Relaxed point defects in Sr3MoO6 (R-3)

Each is one defect in a periodic cell, named by the atoms that it adds and removes. Nearby atoms may have rearranged, and its site needn't be the most stable one. Unless it was free, the lattice is the bulk crystal's, which may come from another functional.

One interstitial S atom (Mo6O36SSr18, charge +2), loosely relaxed in r2SCAN:
61
Lattice="4.909 -8.5026 0 -4.909 -8.5026 0 0 0 -11.4488" pbc="T T T"
O 1.453 -11.617 -10.731
O -1.074 -12.625 -10.582
O -0.749 -9.816 -10.594
O 0.608 -1.359 -10.498
O 3.319 -8.075 -10.418
O -3.964 -7.171 -10.353
Sr 0.824 -7.876 -10.023
Sr 1.52 -3.645 -10.038
Sr -2.498 -5.262 -9.914
Sr 3.174 -10.311 -9.671
Mo -0.095 -11.31 -9.566
Sr -2.558 -8.834 -9.054
Sr -0.976 -14.669 -9.048
O -0.994 -6.788 -8.711
O 1.442 -5.806 -8.733
O 0.977 -10.011 -8.623
O 0.586 -12.781 -8.462
O -1.637 -11.117 -8.442
O -0.534 -3.826 -8.394
S 0.087 -2.481 -7.689
Mo 0.093 -5.888 -7.413
O 3.757 -10.173 -7.099
O -0.545 -15.619 -6.735
O -3.329 -8.763 -6.681
O 0.652 -7.325 -6.455
O -1.493 -5.575 -6.42
Sr 1.53 -9.616 -6.281
O 1.02 -4.684 -6.323
Sr 0.965 -13.606 -6.218
Sr -2.393 -11.111 -6.084
Mo -4.765 -8.393 -5.504
Sr -1.455 -7.726 -5.136
Sr 2.545 -6.115 -5.147
Sr -0.922 -3.52 -5.135
O -0.535 -9.958 -5.008
O -0.907 -12.671 -4.937
O 1.587 -11.638 -4.909
O 3.329 -8.464 -4.742
O 0.559 -1.54 -4.674
O -3.881 -7.197 -4.504
Mo 0.009 -11.377 -3.795
O -0.995 -6.929 -2.932
O 1.61 -5.902 -2.937
O -0.621 -4.185 -2.894
O -1.59 -11.13 -2.763
O 0.933 -10.119 -2.703
O 0.571 -12.783 -2.648
Sr 2.428 -8.195 -2.347
Sr 0.888 -2.286 -2.283
Sr -3.29 -6.442 -2.227
Mo 0.028 -5.681 -1.844
Sr -1.527 -13.285 -1.462
Sr 2.444 -11.689 -1.513
Sr -0.956 -9.076 -1.465
O -0.573 -15.542 -1.294
O -3.383 -8.651 -1.226
O 3.858 -9.72 -1.052
O 0.615 -7.214 -0.854
O 1.018 -4.389 -0.818
O -1.536 -5.435 -0.723
Mo 0.018 -16.881 -0.074

One interstitial S atom (Mo6O36SSr18, charge +4), loosely relaxed in r2SCAN:
61
Lattice="4.909 -8.5026 0 -4.909 -8.5026 0 0 0 -11.4488" pbc="T T T"
O 1.391 -11.656 -10.823
O -1.066 -12.701 -10.609
O -0.771 -9.84 -10.644
O 3.311 -7.977 -10.489
O -3.992 -7.279 -10.334
Sr 0.794 -7.812 -10.069
Sr 1.557 -3.775 -10.101
Sr -2.519 -5.251 -9.958
Sr 2.987 -10.262 -9.834
Mo -0.133 -11.346 -9.615
O 0.474 -1.623 -9.211
Sr -0.962 -14.666 -8.973
Sr -2.367 -8.777 -9.011
O -0.963 -6.707 -8.75
O 0.933 -9.992 -8.689
O 1.475 -5.799 -8.741
O 0.605 -12.762 -8.491
O -1.651 -11.151 -8.501
O -0.588 -3.671 -8.515
S 0.112 -2.395 -7.909
Mo 0.122 -5.876 -7.414
O 3.895 -10.11 -7.248
O -0.491 -15.602 -6.732
O -3.259 -8.731 -6.688
O 0.687 -7.302 -6.491
O -1.456 -5.559 -6.451
Sr 1.581 -9.615 -6.367
O 1.012 -4.601 -6.387
Sr 1.009 -13.592 -6.237
Sr -2.365 -11.084 -6.13
Mo -4.714 -8.388 -5.529
Sr -1.415 -7.728 -5.153
Sr 2.593 -6.077 -5.198
O -0.466 -9.943 -5.064
Sr -0.909 -3.532 -5.142
O -0.871 -12.642 -4.97
O 1.628 -11.605 -4.957
O 3.362 -8.472 -4.788
O 0.57 -1.573 -4.75
O -3.838 -7.233 -4.484
Mo 0.052 -11.355 -3.861
O -0.946 -6.925 -2.958
O 1.647 -5.896 -2.985
O -0.607 -4.174 -2.914
O -1.558 -11.081 -2.82
O 0.625 -12.783 -2.712
O 0.972 -10.121 -2.709
Sr 2.365 -8.19 -2.478
Sr 0.931 -2.274 -2.364
Sr -3.191 -6.413 -2.281
Mo 0.073 -5.668 -1.875
Sr 2.467 -11.695 -1.555
Sr -1.492 -13.195 -1.542
Sr -0.922 -9.083 -1.484
O -0.571 -15.493 -1.426
O -3.409 -8.708 -1.026
O 0.676 -7.198 -0.9
O 1.061 -4.34 -0.898
O 4.033 -9.793 -0.742
O -1.482 -5.442 -0.738
Mo -0.084 -16.666 -0.184

One interstitial S atom (Mo6O36SSr18, charge +1, atomic moments summing to 0.8 μB), loosely relaxed in r2SCAN:
61
Lattice="4.909 -8.5026 0 -4.909 -8.5026 0 0 0 -11.4488" pbc="T T T"
O 1.438 -11.694 -10.763
O -0.696 -9.856 -10.554
O -1.078 -12.675 -10.533
O 3.351 -8.198 -10.388
O 0.63 -1.43 -10.436
O -3.951 -7.27 -10.303
Sr 0.895 -7.981 -9.949
Sr -2.489 -5.366 -9.926
Sr 1.511 -3.709 -9.869
Sr 3.239 -10.508 -9.724
Mo -0.066 -11.378 -9.545
Sr -0.939 -14.758 -9.013
Sr -2.548 -8.895 -9.006
O -0.61 -4.312 -8.774
O -0.985 -6.972 -8.712
O 1.545 -5.937 -8.716
O 1.088 -10.131 -8.592
O 0.613 -12.85 -8.48
O -1.576 -11.13 -8.394
Mo 0.001 -5.772 -7.6
S -0.267 -2.336 -7.364
O 4.028 -9.337 -7.241
O -0.508 -15.371 -6.635
O -3.225 -8.63 -6.616
O 0.638 -7.209 -6.5
O 0.949 -4.506 -6.465
O -1.525 -5.554 -6.444
Sr 1.63 -9.494 -6.279
Sr 0.989 -13.501 -6.199
Sr -2.449 -11.011 -6.097
Mo -4.758 -8.283 -5.546
Sr -1.389 -7.644 -5.17
Sr 2.457 -6.006 -5.235
O -0.505 -9.906 -5.006
Sr -0.924 -3.705 -4.98
O -0.93 -12.567 -4.945
O 1.626 -11.544 -4.886
O 3.338 -8.296 -4.712
O 0.455 -1.5 -4.732
O -3.827 -7.153 -4.483
Mo 0.007 -11.318 -3.81
O -0.949 -6.912 -2.9
O 1.619 -5.87 -2.918
O -0.591 -4.152 -2.755
O 0.578 -12.781 -2.698
O -1.572 -11.089 -2.729
O 0.933 -10.086 -2.665
Sr 2.469 -8.173 -2.361
Sr 0.91 -2.286 -2.277
Sr -3.287 -6.465 -2.217
Mo 0.067 -5.691 -1.756
Sr 2.421 -11.699 -1.518
Sr -1.499 -13.263 -1.432
Sr -0.932 -9.055 -1.415
O -0.557 -15.546 -1.205
O -3.374 -8.682 -1.2
O 3.884 -9.76 -1.052
O 0.663 -7.217 -0.789
O -1.541 -5.48 -0.708
O 1.058 -4.418 -0.732
Mo 0.025 -16.94 -0.029

One interstitial S atom (Mo6O36SSr18, charge +3, atomic moments summing to 0.8 μB), loosely relaxed in r2SCAN:
61
Lattice="4.909 -8.5026 0 -4.909 -8.5026 0 0 0 -11.4488" pbc="T T T"
O 1.386 -11.649 -10.786
O -1.089 -12.637 -10.584
O -0.756 -9.802 -10.587
O 3.302 -8.039 -10.408
O -3.972 -7.163 -10.331
O 0.548 -1.342 -10.284
Sr 1.532 -3.629 -10.094
Sr 0.814 -7.85 -10.029
Sr -2.534 -5.255 -9.926
Sr 3.079 -10.306 -9.83
Mo -0.122 -11.314 -9.576
Sr -2.519 -8.799 -9.05
Sr -0.987 -14.653 -9.025
O -0.984 -6.743 -8.708
O 1.428 -5.76 -8.728
O 0.982 -10.015 -8.647
O 0.576 -12.756 -8.458
O -1.668 -11.11 -8.463
O -0.588 -3.692 -8.488
S 0.041 -2.489 -7.719
Mo 0.103 -5.902 -7.406
O 3.816 -10.123 -7.187
O -0.53 -15.611 -6.717
O -3.321 -8.751 -6.677
O 0.67 -7.311 -6.457
O -1.478 -5.543 -6.438
O 0.987 -4.6 -6.363
Sr 1.515 -9.627 -6.301
Sr 0.969 -13.599 -6.219
Sr -2.363 -11.084 -6.096
Mo -4.751 -8.379 -5.493
Sr -1.447 -7.721 -5.116
Sr 2.552 -6.088 -5.147
Sr -0.942 -3.562 -5.06
O -0.905 -12.656 -4.96
O -0.521 -9.946 -5.003
O 1.595 -11.628 -4.93
O 3.332 -8.474 -4.761
O 0.541 -1.573 -4.722
O -3.866 -7.217 -4.466
Mo 0.015 -11.387 -3.798
O -0.994 -6.942 -2.917
O 1.62 -5.936 -2.943
O -0.614 -4.203 -2.87
O -1.577 -11.144 -2.766
O 0.586 -12.82 -2.691
O 0.949 -10.148 -2.7
Sr 2.449 -8.228 -2.35
Sr 0.895 -2.298 -2.295
Sr -3.269 -6.479 -2.179
Mo 0.05 -5.71 -1.831
Sr -1.505 -13.308 -1.47
Sr 2.446 -11.73 -1.533
Sr -0.933 -9.103 -1.458
O -0.557 -15.581 -1.265
O -3.38 -8.715 -1.118
O 3.871 -9.765 -0.956
O 0.642 -7.239 -0.861
O 1.048 -4.402 -0.841
O -1.504 -5.461 -0.696
Mo 0.011 -16.877 -0.025

One interstitial Mg atom (MgMo6O36Sr18, charge +2), loosely relaxed in r2SCAN:
61
Lattice="4.909 -8.5026 0 -4.909 -8.5026 0 0 0 -11.4488" pbc="T T T"
Mo -0.006 -16.986 -11.253
O -1.054 -12.534 -10.723
O 1.566 -11.626 -10.726
O -0.532 -9.807 -10.723
Sr 1.009 -7.899 -10.002
Sr -2.464 -5.41 -10.003
Sr 1.43 -3.647 -10.005
O 3.436 -8.266 -9.894
O -4.001 -7.322 -9.89
O 0.542 -1.36 -9.89
Mo -0.005 -11.322 -9.664
Sr -1.041 -14.401 -9.164
Sr 3.179 -10.666 -9.181
Sr -2.162 -8.889 -9.177
O -0.905 -6.905 -8.783
O 1.522 -5.797 -8.789
O -0.65 -4.249 -8.782
O 0.661 -12.771 -8.558
O -1.595 -11.175 -8.559
O 0.917 -10.02 -8.558
Mg -0.006 -16.986 -8.312
Mo -0.008 -5.652 -7.649
O -0.587 -15.557 -6.912
O 3.955 -9.7 -6.921
O -3.388 -8.702 -6.917
O 0.591 -7.108 -6.522
O -1.564 -5.445 -6.516
O 0.954 -4.41 -6.519
Sr 0.917 -13.61 -6.27
Sr -2.447 -10.982 -6.268
Sr 1.515 -9.379 -6.267
Mo 4.902 -8.491 -5.576
Sr -1.505 -7.598 -5.323
Sr 2.425 -5.978 -5.328
Sr -0.941 -3.388 -5.322
O -0.964 -12.554 -5.003
O 1.539 -11.538 -5.006
O -0.592 -9.877 -5.007
O 3.303 -8.281 -4.661
O -3.936 -7.21 -4.66
O 0.617 -1.479 -4.665
Mo -0.006 -11.322 -3.894
O -1.034 -6.915 -3.003
O 1.603 -5.913 -3.004
O -0.589 -4.127 -2.998
O 0.569 -12.802 -2.744
O -1.574 -11.079 -2.744
O 0.987 -10.085 -2.745
Sr 2.446 -8.139 -2.297
Sr -3.381 -6.537 -2.298
Sr 0.921 -2.287 -2.298
Mo -0.004 -5.654 -1.943
Sr -1.547 -13.237 -1.536
Sr 2.424 -11.696 -1.54
Sr -0.895 -9.03 -1.538
O 0.635 -7.146 -0.881
O -1.617 -5.462 -0.88
O 0.969 -4.352 -0.883
O -0.591 -15.527 -0.822
O 3.929 -9.726 -0.809
O -3.353 -8.71 -0.811

One interstitial Mg atom (MgMo6O36Sr18, atomic moments summing to 1.8 μB), loosely relaxed in r2SCAN:
61
Lattice="4.909 -8.5026 0 -4.909 -8.5026 0 0 0 -11.4488" pbc="T T T"
Mo -4.893 -8.491 -11.24
O -1.067 -12.529 -10.726
O 1.556 -11.645 -10.727
O -0.522 -9.818 -10.723
Sr 1.022 -7.922 -10.011
Sr -2.473 -5.426 -10.018
Sr 1.425 -3.638 -10.016
O 3.416 -8.282 -9.849
O -3.976 -7.301 -9.81
O 0.548 -1.379 -9.842
Mo -0.009 -11.332 -9.656
Sr -1.035 -14.433 -9.183
Sr 3.195 -10.655 -9.193
Sr -2.18 -8.893 -9.18
O -0.892 -6.913 -8.808
O 1.518 -5.799 -8.818
O -0.651 -4.26 -8.8
O 0.668 -12.777 -8.561
O -1.595 -11.197 -8.554
O 0.911 -10.032 -8.55
Mg 0.007 -16.979 -8.273
Mo -0.003 -5.663 -7.665
O -0.637 -15.506 -6.937
O 3.947 -9.739 -6.931
O -3.308 -8.721 -6.938
O 0.589 -7.125 -6.549
O -1.56 -5.45 -6.541
O 0.965 -4.436 -6.536
Sr 0.914 -13.637 -6.271
Sr -2.475 -10.978 -6.237
Sr 1.547 -9.375 -6.229
Mo 0.005 -16.991 -5.583
Sr -1.515 -7.621 -5.361
Sr 2.45 -6.041 -5.333
Sr -0.921 -3.374 -5.331
O -0.965 -12.575 -5.005
O 1.549 -11.561 -5.009
O -0.582 -9.89 -5.001
O -3.903 -7.169 -4.685
O 3.244 -8.332 -4.615
O 0.609 -1.553 -4.623
Mo 0.003 -11.344 -3.89
O -1.014 -6.947 -3.018
O 1.627 -5.932 -2.995
O -0.584 -4.174 -3.012
O 0.577 -12.82 -2.752
O -1.557 -11.105 -2.75
O 0.991 -10.123 -2.741
Sr 2.506 -8.192 -2.275
Sr -3.39 -6.582 -2.307
Sr 0.909 -2.269 -2.297
Mo 0.012 -5.683 -1.961
Sr -1.535 -13.259 -1.534
Sr 2.452 -11.727 -1.529
Sr -0.896 -9.041 -1.54
O -0.55 -15.49 -0.851
O 3.931 -9.815 -0.86
O -3.326 -8.719 -0.942
O 0.641 -7.181 -0.882
O -1.6 -5.492 -0.881
O 0.977 -4.394 -0.878

One interstitial Mg atom (MgMo6O36Sr18, charge +1, atomic moments summing to 0.9 μB), loosely relaxed in r2SCAN:
61
Lattice="4.909 -8.5026 0 -4.909 -8.5026 0 0 0 -11.4488" pbc="T T T"
Mo -0.008 -16.974 -11.235
O -1.07 -12.525 -10.724
O 1.555 -11.635 -10.728
O -0.53 -9.808 -10.725
Sr 1.009 -7.904 -10.007
Sr -2.471 -5.416 -10.011
Sr 1.421 -3.63 -10.013
O 3.403 -8.27 -9.856
O 0.544 -1.358 -9.857
O -3.982 -7.308 -9.833
Mo -0.012 -11.323 -9.663
Sr -1.042 -14.416 -9.178
Sr 3.18 -10.65 -9.196
Sr -2.177 -8.884 -9.184
O -0.901 -6.903 -8.787
O 1.518 -5.789 -8.798
O -0.653 -4.245 -8.786
O 0.662 -12.769 -8.557
O -1.6 -11.183 -8.554
O 0.905 -10.019 -8.553
Mg -0.01 -16.981 -8.298
Mo -0.008 -5.648 -7.655
O -0.611 -15.536 -6.917
O 3.945 -9.715 -6.923
O -3.368 -8.697 -6.922
O 0.59 -7.106 -6.527
O -1.564 -5.439 -6.521
O 0.959 -4.412 -6.523
Sr 0.918 -13.617 -6.264
Sr -2.46 -10.972 -6.258
Sr 1.519 -9.37 -6.258
Mo 4.895 -8.485 -5.579
Sr -1.51 -7.598 -5.338
Sr 2.43 -5.994 -5.325
Sr -0.931 -3.376 -5.327
O -0.967 -12.553 -5.011
O 1.545 -11.539 -5.01
O -0.592 -9.875 -5.011
O -3.924 -7.194 -4.666
O 3.277 -8.293 -4.645
O 0.62 -1.488 -4.647
Mo -0.003 -11.323 -3.892
O -1.027 -6.918 -3.013
O 1.618 -5.922 -2.996
O -0.581 -4.138 -3.007
O 0.57 -12.802 -2.752
O -1.565 -11.083 -2.75
O 0.989 -10.093 -2.748
Sr 2.483 -8.159 -2.262
Sr -3.39 -6.557 -2.287
Sr 0.914 -2.26 -2.281
Mo 0.002 -5.659 -1.952
Sr -1.542 -13.237 -1.535
Sr 2.438 -11.704 -1.532
Sr -0.911 -9.023 -1.538
O -3.348 -8.705 -0.907
O 0.63 -7.153 -0.88
O -1.607 -5.466 -0.88
O 0.974 -4.367 -0.88
O -0.57 -15.485 -0.817
O 3.933 -9.776 -0.836

One interstitial Fe atom (FeMo6O36Sr18, charge +2, atomic moments summing to 3.9 μB), loosely relaxed in r2SCAN:
61
Lattice="4.909 -8.5026 0 -4.909 -8.5026 0 0 0 -11.4488" pbc="T T T"
Mo -4.908 -8.501 -11.225
O -1.054 -12.543 -10.738
O 1.568 -11.653 -10.74
O -0.515 -9.825 -10.738
Sr 1.012 -7.917 -10.005
Sr -2.454 -5.423 -10.003
Sr 1.439 -3.668 -10.006
O 3.441 -8.288 -9.88
O -3.992 -7.338 -9.876
O 0.55 -1.377 -9.875
Mo 0 -11.341 -9.677
Sr -1.036 -14.423 -9.198
Sr 3.186 -10.685 -9.205
Sr -2.154 -8.903 -9.203
O -0.895 -6.921 -8.79
O 1.528 -5.815 -8.794
O -0.64 -4.267 -8.79
O 0.664 -12.792 -8.573
O -1.589 -11.19 -8.571
O 0.923 -10.039 -8.571
Fe -4.907 -8.502 -8.133
Mo -0.001 -5.669 -7.656
O 3.924 -9.776 -6.953
O -3.311 -8.72 -6.952
O -0.612 -15.514 -6.949
O 0.598 -7.125 -6.525
O -1.558 -5.46 -6.523
O 0.96 -4.425 -6.524
Sr 0.927 -13.601 -6.276
Sr -2.424 -11.01 -6.273
Sr 1.499 -9.405 -6.276
Mo 0 -0.001 -5.613
Sr -1.491 -7.607 -5.32
Sr 2.422 -5.99 -5.322
Sr -0.933 -3.411 -5.319
O -0.958 -12.571 -5.002
O 1.546 -11.551 -5.004
O -0.588 -9.892 -5.004
O 3.307 -8.298 -4.687
O -3.929 -7.22 -4.688
O 0.625 -1.492 -4.69
Mo 0 -11.338 -3.889
O -1.03 -6.93 -3.003
O 1.609 -5.934 -3.005
O -0.578 -4.144 -3.001
O 0.573 -12.817 -2.744
O -1.567 -11.093 -2.743
O 0.995 -10.102 -2.745
Sr 2.465 -8.158 -2.301
Sr -3.383 -6.56 -2.304
Sr 0.923 -2.292 -2.305
Mo 0.001 -5.669 -1.942
Sr -1.546 -13.255 -1.542
Sr 2.435 -11.716 -1.544
Sr -0.888 -9.041 -1.542
O 0.646 -7.162 -0.883
O -1.613 -5.482 -0.882
O 0.972 -4.365 -0.885
O -0.586 -15.54 -0.797
O 3.936 -9.746 -0.79
O -3.345 -8.725 -0.793

One interstitial Fe atom (FeMo6O36Sr18, charge +4, atomic moments summing to 3.8 μB), loosely relaxed in r2SCAN:
61
Lattice="4.909 -8.5026 0 -4.909 -8.5026 0 0 0 -11.4488" pbc="T T T"
Mo 0.048 -0.094 -11.263
O -1.056 -12.556 -10.764
O 1.574 -11.684 -10.772
O -0.497 -9.84 -10.766
Sr 1.055 -7.94 -9.98
Sr -2.455 -5.487 -9.982
Sr 1.443 -3.726 -10.017
O 0.56 -1.428 -9.975
Mo 0.007 -11.365 -9.729
O 3.521 -8.364 -9.579
O -4.017 -7.468 -9.6
Sr -1.039 -14.388 -9.201
Sr 3.149 -10.785 -9.192
Sr -2.074 -8.952 -9.17
O -0.861 -6.965 -8.781
O 1.545 -5.841 -8.769
O -0.64 -4.318 -8.809
O 0.688 -12.811 -8.609
O -1.581 -11.235 -8.598
O 0.91 -10.065 -8.594
Fe 4.886 -8.505 -8.295
Mo 0.006 -5.69 -7.652
O 3.953 -9.575 -7.122
O -3.51 -8.689 -7.126
O -0.577 -15.539 -6.847
O 0.614 -7.12 -6.496
O -1.559 -5.484 -6.524
O 0.938 -4.412 -6.532
Sr 0.939 -13.55 -6.317
Sr -2.425 -11.02 -6.329
Sr 1.464 -9.402 -6.336
Mo -0.044 -16.889 -5.519
Sr -1.42 -7.577 -5.258
Sr 2.376 -5.929 -5.287
Sr -0.954 -3.463 -5.298
O -0.608 -9.884 -5.05
O -0.956 -12.553 -5.036
O 1.545 -11.516 -5.04
O 0.594 -1.463 -4.847
O 3.297 -8.298 -4.645
O -3.888 -7.228 -4.649
Mo -0.005 -11.318 -3.93
O -1.025 -6.913 -2.972
O 1.613 -5.929 -2.977
O -0.586 -4.14 -3.005
O 0.573 -12.803 -2.783
O -1.575 -11.079 -2.775
O 0.983 -10.079 -2.777
Sr 0.943 -2.332 -2.398
Sr 2.392 -8.132 -2.273
Sr -3.333 -6.484 -2.276
Mo 0.009 -5.65 -1.895
Sr -1.525 -13.236 -1.556
Sr 2.418 -11.702 -1.572
Sr -0.877 -9.046 -1.551
O -1.602 -5.457 -0.857
O 0.983 -4.32 -0.908
O 3.877 -9.687 -0.777
O -3.354 -8.676 -0.816
O 0.642 -7.133 -0.844
O -0.588 -15.509 -0.488

One interstitial Fe atom (FeMo6O36Sr18, atomic moments summing to 2 μB), loosely relaxed in r2SCAN:
61
Lattice="4.909 -8.5026 0 -4.909 -8.5026 0 0 0 -11.4488" pbc="T T T"
O 1.492 -11.56 -10.65
O -1.038 -12.611 -10.624
O -0.728 -9.816 -10.584
O 3.293 -8.151 -10.451
O 0.544 -1.403 -10.387
O -3.998 -7.236 -10.339
Sr -2.523 -5.301 -9.955
Sr 1.505 -3.701 -10.026
Sr 0.823 -7.877 -9.94
Mo -0.095 -11.321 -9.541
Sr 3.204 -10.322 -9.416
Sr -0.998 -14.689 -9.084
Sr -2.548 -8.856 -9.068
O -0.735 -4.042 -8.947
O -1.081 -6.896 -8.723
O 1.538 -5.831 -8.749
O 0.539 -12.805 -8.463
O 0.947 -10.021 -8.538
O -1.646 -11.119 -8.441
Mo -0.071 -5.68 -7.612
Fe -0.045 -3.147 -7.464
O -0.862 -1.509 -6.948
O -0.58 -15.623 -6.808
O -3.237 -8.739 -6.714
O 0.622 -7.183 -6.485
Sr 1.581 -9.438 -6.261
O -1.582 -5.395 -6.331
O 0.98 -4.281 -6.338
Sr 0.94 -13.62 -6.2
Sr -2.326 -10.962 -6.056
Mo -4.811 -8.489 -5.656
Sr -1.423 -7.599 -5.271
Sr 2.42 -6.036 -5.32
O 1.54 -11.566 -4.953
O -0.926 -12.609 -4.889
O -0.494 -9.874 -4.896
Sr -1.028 -3.457 -4.938
O 3.318 -8.417 -4.732
O -3.922 -7.222 -4.634
O 0.603 -1.512 -4.624
Mo 0.046 -11.351 -3.781
O -0.958 -6.956 -2.954
O 1.6 -5.91 -2.986
O -0.629 -4.166 -2.79
O 0.644 -12.799 -2.658
O -1.542 -11.126 -2.697
O 0.999 -10.147 -2.626
Sr 2.471 -8.19 -2.396
Sr -3.311 -6.536 -2.332
Sr 0.945 -2.31 -2.27
Mo 0.04 -5.726 -1.838
Sr -1.5 -13.314 -1.501
Sr 2.457 -11.711 -1.395
Sr -0.915 -9.069 -1.448
O -0.55 -15.559 -1.268
O -3.349 -8.699 -1.156
O 3.921 -9.742 -1.124
O 0.657 -7.227 -0.836
O -1.556 -5.535 -0.757
O 1.062 -4.445 -0.82
Mo -0.004 -16.94 -0.048

One interstitial Fe atom (FeMo6O36Sr18, charge +1, atomic moments summing to 3 μB), loosely relaxed in r2SCAN:
61
Lattice="4.909 -8.5026 0 -4.909 -8.5026 0 0 0 -11.4488" pbc="T T T"
Mo 4.906 -8.505 -11.247
O -1.058 -12.557 -10.722
O 1.566 -11.664 -10.715
O -0.524 -9.845 -10.726
Sr 0.999 -7.936 -10.007
Sr -2.472 -5.437 -10.002
Sr 1.43 -3.674 -10.007
O 3.417 -8.295 -9.929
O -4.001 -7.35 -9.864
O 0.546 -1.392 -9.894
Mo -0.008 -11.356 -9.654
Sr -1.045 -14.455 -9.185
Sr 3.192 -10.674 -9.19
Sr -2.176 -8.917 -9.194
O -0.909 -6.931 -8.793
O 1.513 -5.829 -8.797
O -0.651 -4.275 -8.788
O 0.65 -12.809 -8.552
O -1.597 -11.203 -8.553
O 0.916 -10.05 -8.552
Fe -4.88 -8.491 -8.182
Mo -0.014 -5.68 -7.651
O -0.643 -15.518 -6.922
O 3.909 -9.798 -6.915
O -3.301 -8.736 -6.93
O 0.58 -7.138 -6.527
O -1.569 -5.469 -6.523
O 0.952 -4.444 -6.523
Sr 0.911 -13.631 -6.246
Sr -2.448 -11.014 -6.244
Sr 1.5 -9.41 -6.244
Mo 4.888 -8.525 -5.637
Sr -1.523 -7.628 -5.318
Sr 2.422 -6.022 -5.313
Sr -0.939 -3.409 -5.308
O -0.974 -12.585 -4.988
O 1.535 -11.568 -4.994
O -0.598 -9.903 -4.992
O 3.275 -8.314 -4.669
O -3.933 -7.218 -4.691
O 0.619 -1.524 -4.675
Mo -0.01 -11.351 -3.868
O -1.028 -6.948 -3.004
O 1.598 -5.94 -2.998
O -0.595 -4.165 -2.996
O 0.566 -12.825 -2.734
O -1.574 -11.109 -2.732
O 0.98 -10.12 -2.733
Sr 2.487 -8.181 -2.291
Sr -3.407 -6.59 -2.316
Sr 0.898 -2.279 -2.298
Mo -0.008 -5.684 -1.942
Sr -1.556 -13.279 -1.532
Sr 2.439 -11.725 -1.525
Sr -0.907 -9.046 -1.533
O -0.578 -15.532 -0.876
O 3.918 -9.78 -0.856
O -3.343 -8.725 -0.862
O 0.633 -7.179 -0.876
O -1.621 -5.497 -0.875
O 0.965 -4.385 -0.875

One interstitial Fe atom (FeMo6O36Sr18, charge +3, atomic moments summing to 4.8 μB), loosely relaxed in r2SCAN:
61
Lattice="4.909 -8.5026 0 -4.909 -8.5026 0 0 0 -11.4488" pbc="T T T"
Mo 4.836 -8.507 -11.257
O -0.465 -9.887 -10.808
O -1.04 -12.601 -10.725
O 1.602 -11.68 -10.713
O 3.393 -8.289 -10.004
Sr 0.979 -7.925 -10.004
Sr -2.48 -5.447 -9.985
Sr 1.412 -3.677 -9.999
O -4.048 -7.36 -9.752
Mo 0.008 -11.379 -9.698
O 0.498 -1.367 -9.747
Sr -2.102 -8.934 -9.35
Sr -1.069 -14.432 -9.129
Sr 3.159 -10.692 -9.135
O -0.917 -6.941 -8.771
O 1.501 -5.826 -8.79
O -0.668 -4.28 -8.778
O 0.651 -12.803 -8.554
O -1.601 -11.187 -8.618
O 0.891 -10.042 -8.575
Fe -4.708 -8.532 -8.241
Mo -0.025 -5.68 -7.652
O -3.315 -8.736 -6.999
O -0.549 -15.642 -6.938
O 3.983 -9.681 -6.926
O 0.592 -7.123 -6.509
O -1.574 -5.473 -6.51
O 0.938 -4.419 -6.527
Sr 0.923 -13.618 -6.274
Sr -2.417 -11.017 -6.332
Sr 1.453 -9.41 -6.295
Mo 4.813 -8.505 -5.498
Sr -1.502 -7.626 -5.336
Sr 2.356 -5.95 -5.275
Sr -0.95 -3.45 -5.295
O -0.966 -12.582 -5.03
O 1.533 -11.552 -5.031
O -0.608 -9.904 -5.013
O -3.959 -7.243 -4.689
O 0.599 -1.483 -4.689
O 3.252 -8.293 -4.625
Mo -0.012 -11.355 -3.91
O -1.034 -6.925 -3.015
O 1.606 -5.947 -2.972
O -0.587 -4.145 -2.985
O 0.57 -12.839 -2.77
O -1.575 -11.116 -2.759
O 0.984 -10.119 -2.762
Sr 2.394 -8.163 -2.26
Sr -3.364 -6.553 -2.3
Sr 0.934 -2.338 -2.293
Mo -0.019 -5.676 -1.92
Sr -0.905 -9.06 -1.575
Sr -1.542 -13.258 -1.538
Sr 2.406 -11.729 -1.538
O 0.606 -7.175 -0.869
O -1.628 -5.494 -0.875
O 0.964 -4.375 -0.873
O -0.543 -15.555 -0.836
O 3.973 -9.779 -0.82
O -3.319 -8.747 -0.638
